Relaxed point defects in Zr2BN (Cmcm)

Each is one defect in a periodic cell, named by the atoms that it adds and removes. Nearby atoms may have rearranged, and its site needn't be the most stable one. Unless it was free, the lattice is the bulk crystal's, which may come from another functional.

One interstitial S atom (B18N18SZr36), relaxed in r2SCAN with the lattice free:
73
Lattice="0 -0.0317 -9.6809 5.0533 9.6469 0.0318 20.2133 19.2937 0.0635" pbc="T T T"
S 18.532 18.162 -8.893
N 3.372 3.624 -8.834
Zr 3.372 5.874 -8.845
B 6.745 9.201 -8.824
Zr 8.425 11.013 -8.82
N 11.778 13.275 -8.78
Zr 11.815 15.485 -8.783
Zr 15.143 15.485 -8.783
B 15.159 18.848 -8.792
Zr 16.875 20.676 -8.786
Zr 20.189 20.676 -8.786
N 20.232 22.921 -8.748
N 5.063 5.938 -7.233
Zr 5.09 8.219 -7.152
Zr 8.425 8.206 -7.214
B 6.754 10.047 -7.206
B 10.097 10.047 -7.206
Zr 13.479 13.323 -7.16
Zr 10.103 13.369 -7.197
N 13.479 15.582 -7.186
Zr 21.907 23.016 -7.165
N 21.895 25.231 -7.169
Zr 16.814 17.866 -7.12
B 18.532 20.017 -6.992
N 3.372 3.637 -5.617
Zr 3.372 5.842 -5.624
B 6.758 9.227 -5.598
Zr 8.425 11.036 -5.599
N 11.78 13.279 -5.58
Zr 11.8 15.493 -5.594
Zr 15.158 15.493 -5.594
B 15.146 18.874 -5.566
B 18.532 18.894 -5.567
Zr 16.827 20.674 -5.504
Zr 20.237 20.674 -5.504
N 20.231 22.926 -5.548
N 5.068 5.943 -4.003
Zr 5.092 8.192 -4.036
Zr 8.425 8.214 -3.986
B 6.755 10.039 -3.979
B 10.096 10.039 -3.979
Zr 10.107 13.383 -3.958
Zr 13.479 13.401 -3.959
N 13.479 15.609 -3.976
Zr 16.812 17.839 -4.004
B 18.532 19.604 -3.934
Zr 21.904 23.03 -3.927
N 21.889 25.237 -3.94
N 3.372 3.647 -2.392
Zr 3.372 5.893 -2.419
B 6.762 9.23 -2.383
Zr 8.425 11.036 -2.373
N 11.772 13.297 -2.371
Zr 11.813 15.505 -2.366
Zr 15.145 15.505 -2.366
B 18.532 18.564 -2.439
B 15.142 18.877 -2.351
Zr 16.887 20.654 -2.327
Zr 20.177 20.654 -2.327
N 20.239 22.944 -2.339
B 18.532 19.341 -0.921
N 5.069 5.91 -0.79
Zr 5.191 8.125 -0.848
Zr 8.425 8.235 -0.751
B 6.745 10.083 -0.756
B 10.106 10.083 -0.756
Zr 10.105 13.372 -0.76
Zr 13.479 13.402 -0.752
Zr 16.713 17.772 -0.817
N 13.479 15.664 -0.745
B 18.532 20.89 -0.671
Zr 21.905 23.019 -0.728
N 21.888 25.204 -0.727
